Relaxed structures from a DFT study of these cases:
- B in place of one Ta atom 1.3 Å below the Al-terminated Al3Ta(110) surface
- B in place of one Ta atom 4.0 Å below the Al-terminated Al3Ta(110) surface

They can include metastable forms, forms that only their symmetry keeps from distorting, and reference structures, such as a clean host or a free molecule. Many lattices were held, and may come from another functional. Learned potentials proposed many of the starting structures, and made any amorphous part.

A slab (42 Al, 1 B and 11 Ta atoms), relaxed in rev-vdW-DF2 with the first 18 atoms held:
54
Lattice="8.5481 0 0 -4.2741 8.1571 0 0 0 24.4" pbc="T T F"
Al 2.137 1.359 5.5
Al 6.411 1.359 5.5
Al -2.137 4.079 5.5
Al 2.137 4.079 5.5
Al -2.137 6.798 5.5
Al 2.137 6.798 5.5
Ta 0 0 6.859
Al 4.274 0 6.859
Al 0 2.719 6.859
Ta 4.274 2.719 6.859
Ta 0 5.438 6.859
Al 4.274 5.438 6.859
Al 2.137 1.359 8.219
Al 6.411 1.359 8.219
Al -2.137 4.079 8.219
Al 2.137 4.079 8.219
Al -2.137 6.798 8.219
Al 2.137 6.798 8.219
Al 0 0.001 9.564
Ta 4.274 0 9.601
Ta -0.001 2.714 9.606
Al 4.274 2.719 9.575
Al 0 5.437 9.605
Ta 4.273 5.442 9.634
Al 2.136 1.353 10.937
Al 6.411 1.353 10.936
Al 2.144 4.071 10.947
Al 6.402 4.072 10.946
Al -2.145 6.792 10.947
Al 2.144 6.792 10.948
Al -0.002 2.697 12.32
Ta 4.273 2.68 12.265
Ta -0.002 5.422 12.346
Al 0.002 8.149 12.291
Ta 4.273 8.117 12.29
Al 4.27 5.328 12.43
Al 2.137 1.349 13.628
Al 6.407 1.349 13.629
Al 2.137 4.024 13.666
Al 6.406 4.024 13.663
Al -2.108 6.792 13.719
Al 2.104 6.79 13.724
B 4.273 6.714 14.056
Ta -0.003 2.737 15.012
Ta -0.003 8.148 14.96
Al 4.271 2.84 15.151
Al -0.007 5.432 15.212
Al -0.005 0.028 15.587
Al 2.203 1.379 16.266
Al 6.338 1.378 16.268
Al -2.111 4.117 16.397
Al 2.097 4.118 16.401
Al -2.014 6.804 16.492
Al 2.002 6.805 16.497

A slab (42 Al, 1 B and 11 Ta atoms), relaxed in rev-vdW-DF2 with the first 18 atoms held:
54
Lattice="8.5481 0 0 -4.2741 8.1571 0 0 0 24.4" pbc="T T F"
Al 2.137 1.359 5.5
Al 6.411 1.359 5.5
Al -2.137 4.079 5.5
Al 2.137 4.079 5.5
Al -2.137 6.798 5.5
Al 2.137 6.798 5.5
Ta 0 0 6.859
Al 4.274 0 6.859
Al 0 2.719 6.859
Ta 4.274 2.719 6.859
Ta 0 5.438 6.859
Al 4.274 5.438 6.859
Al 2.137 1.359 8.219
Al 6.411 1.359 8.219
Al -2.137 4.079 8.219
Al 2.137 4.079 8.219
Al -2.137 6.798 8.219
Al 2.137 6.798 8.219
Ta 4.273 0.008 9.599
Ta -0.002 2.711 9.598
Al 4.271 2.729 9.583
Al 0.009 5.438 9.588
Ta 4.274 5.438 9.624
Al 4.271 8.147 9.583
Al 2.135 1.363 10.934
Al 6.408 1.356 10.934
Al 6.4 4.084 10.945
Al -2.148 6.792 10.947
Al 2.152 4.086 10.957
Al 2.152 6.791 10.957
Al 4.27 0.015 12.3
Al -0.006 2.704 12.296
Ta 4.27 2.74 12.289
Ta 0.002 5.439 12.3
Ta 4.271 8.135 12.291
Al 4.287 5.437 12.522
Al 6.413 1.335 13.608
Al 2.139 1.384 13.609
Al 6.425 4.046 13.667
Al 2.116 4.085 13.69
Al -2.123 6.832 13.67
Al 2.127 6.786 13.692
Ta 4.277 0.06 14.985
Ta -0.005 2.663 14.98
Al -0.095 5.442 15.101
Al 4.269 3.074 15.18
Al 4.281 7.841 15.18
B 3.168 5.407 15.385
Al 2.118 1.296 16.219
Al 6.386 1.431 16.217
Al 1.866 4.025 16.42
Al -2.049 4.122 16.431
Al -2.051 6.765 16.433
Al 1.897 6.841 16.404

A slab (42 Al, 1 B and 11 Ta atoms), relaxed in rev-vdW-DF2 with the first 18 atoms held:
54
Lattice="8.5481 0 0 -4.2741 8.1571 0 0 0 24.4" pbc="T T F"
Al 2.137 1.359 5.5
Al 6.411 1.359 5.5
Al -2.137 4.079 5.5
Al 2.137 4.079 5.5
Al -2.137 6.798 5.5
Al 2.137 6.798 5.5
Ta 0 0 6.859
Al 4.274 0 6.859
Al 0 2.719 6.859
Ta 4.274 2.719 6.859
Ta 0 5.438 6.859
Al 4.274 5.438 6.859
Al 2.137 1.359 8.219
Al 6.411 1.359 8.219
Al -2.137 4.079 8.219
Al 2.137 4.079 8.219
Al -2.137 6.798 8.219
Al 2.137 6.798 8.219
Ta 4.272 0.006 9.596
Ta -0.001 2.714 9.595
Al 4.269 2.728 9.58
Al -0.003 5.438 9.6
Ta 4.277 5.437 9.621
Al -4.264 8.148 9.578
Al 2.139 1.363 10.934
Al 6.407 1.362 10.925
Al 2.147 6.792 10.915
Al 2.155 4.089 10.981
Al 6.4 4.087 10.963
Al -2.148 6.789 10.978
Al 4.278 0.012 12.295
Al 0.005 2.721 12.279
Ta 4.271 2.733 12.281
Ta 0.011 5.443 12.342
Ta 4.271 8.146 12.272
Al 4.282 5.432 12.495
Al 2.154 1.406 13.611
Al 6.393 1.381 13.593
Al 2.142 6.831 13.579
Al 6.384 4.077 13.72
Al -2.134 6.864 13.746
Al 2.137 4.099 13.786
Ta -0.039 2.661 14.946
Ta 4.361 0.021 14.977
Al 4.239 8.11 15.058
Al 4.245 2.899 15.195
Al -0.199 5.446 15.187
B 3.266 4.873 15.659
Al 5.184 5.8 16.007
Al 2.165 1.043 16.217
Al 6.391 1.31 16.215
Al 2.068 6.621 16.247
Al 1.753 3.754 16.519
Al -1.833 3.87 16.642

A slab (42 Al, 1 B and 11 Ta atoms), relaxed in rev-vdW-DF2 with the first 18 atoms held:
54
Lattice="8.5481 0 0 -4.2741 8.1571 0 0 0 24.4" pbc="T T F"
Al 2.137 1.359 5.5
Al 6.411 1.359 5.5
Al -2.137 4.079 5.5
Al 2.137 4.079 5.5
Al -2.137 6.798 5.5
Al 2.137 6.798 5.5
Ta 0 0 6.859
Al 4.274 0 6.859
Al 0 2.719 6.859
Ta 4.274 2.719 6.859
Ta 0 5.438 6.859
Al 4.274 5.438 6.859
Al 2.137 1.359 8.219
Al 6.411 1.359 8.219
Al -2.137 4.079 8.219
Al 2.137 4.079 8.219
Al -2.137 6.798 8.219
Al 2.137 6.798 8.219
Ta 0 2.704 9.594
Al 4.274 2.721 9.592
Al 0 5.427 9.585
Ta 4.274 5.456 9.625
Ta 0 8.15 9.631
Al 0 0.007 9.712
Al 2.133 1.371 10.924
Al 6.415 1.372 10.924
Al -2.135 6.766 10.925
Al 2.135 6.767 10.925
Al 2.139 4.078 10.957
Al 6.409 4.078 10.957
Al 0 2.679 12.272
Ta 4.274 2.7 12.323
Ta 0 5.448 12.307
Al 4.274 5.549 12.341
Al 0 8.149 12.319
B 0 0.943 13.553
Al 2.176 1.37 13.694
Al 6.371 1.37 13.694
Al -2.136 4.091 13.671
Al 2.136 4.091 13.671
Al -2.195 6.814 13.674
Al 2.195 6.814 13.674
Ta 4.274 5.409 15.047
Ta 0 8.151 14.999
Ta 0 2.646 15.08
Al 0 5.409 15.189
Al 4.274 2.721 15.259
Al 4.274 8.112 15.549
Al 2.141 4.061 16.321
Al 6.407 4.06 16.32
Al -2.102 6.765 16.316
Al 2.101 6.766 16.316
Al 2.183 1.352 16.372
Al 6.365 1.352 16.372

A slab (42 Al, 1 B and 11 Ta atoms), relaxed in rev-vdW-DF2 with the first 18 atoms held:
54
Lattice="8.5481 0 0 -4.2741 8.1571 0 0 0 24.4" pbc="T T F"
Al 2.137 1.359 5.5
Al 6.411 1.359 5.5
Al -2.137 4.079 5.5
Al 2.137 4.079 5.5
Al -2.137 6.798 5.5
Al 2.137 6.798 5.5
Ta 0 0 6.859
Al 4.274 0 6.859
Al 0 2.719 6.859
Ta 4.274 2.719 6.859
Ta 0 5.438 6.859
Al 4.274 5.438 6.859
Al 2.137 1.359 8.219
Al 6.411 1.359 8.219
Al -2.137 4.079 8.219
Al 2.137 4.079 8.219
Al -2.137 6.798 8.219
Al 2.137 6.798 8.219
Ta 0 2.693 9.627
Al 4.274 2.716 9.587
Al 0 5.44 9.59
Ta 4.274 5.4 9.616
Al 4.274 8.047 9.574
Ta 0 8.155 9.66
Al -2.145 6.773 10.943
Al 2.145 6.773 10.943
Al 2.173 1.364 10.979
Al 6.374 1.365 10.979
Al -2.138 4.089 10.961
Al 2.138 4.089 10.961
B 0 1.112 11.26
Ta 4.274 2.726 12.326
Ta 0 5.471 12.319
Al 4.274 5.597 12.321
Al 4.275 0.018 12.354
Al 0 2.774 12.496
Al 2.121 1.407 13.723
Al 6.428 1.407 13.722
Al -2.143 4.113 13.678
Al 2.144 4.113 13.678
Al -2.139 6.799 13.688
Al 2.14 6.799 13.688
Ta 4.274 0.026 15.023
Ta 4.274 5.479 15.034
Ta 0 2.766 15.166
Al 4.274 2.753 15.242
Al 0 0.047 15.317
Al 0 5.47 15.289
Al -2.152 4.122 16.325
Al 2.152 4.122 16.325
Al -2.141 6.833 16.33
Al 2.142 6.833 16.331
Al 2.151 1.387 16.362
Al 6.397 1.387 16.362
